Relaxed surfaces of TlCuHfS3 (Pnma)

Miller indices refer to the conventional cell with roughly a = 14.5 Å, b = 3.7 Å, c = 9.9 Å. A slab's termination, or an adsorbate's site, needn't be the most stable one. Unless it was free, the lattice is the bulk crystal's, which may come from another functional.

A (100) slab (4 Cu, 4 Hf, 12 S and 4 Tl atoms), relaxed in r2SCAN:
24
Lattice="3.7275 0 0 0 9.9367 0 0 0 28.9598" pbc="T T F"
Tl 2.796 0.275 7.824
S 0.932 2.543 9.065
S 2.796 5.64 9.551
S 0.932 8.726 9.631
Hf 2.796 3.297 10.648
Cu 0.932 0.934 10.712
Hf 0.932 6.611 11.004
Cu 2.796 9.045 11.06
S 2.796 1.254 12.096
S 0.932 4.282 12.141
S 2.796 7.368 12.617
Tl 0.932 9.647 14.177
Tl 2.796 4.678 14.782
S 0.932 2.4 16.343
S 2.796 9.25 16.819
S 0.932 6.222 16.863
Cu 0.932 4.076 17.9
Hf 2.796 1.642 17.956
Cu 2.796 5.903 18.248
Hf 0.932 8.266 18.312
S 2.796 3.758 19.328
S 0.932 0.671 19.409
S 2.796 7.511 19.895
Tl 0.932 5.244 21.136
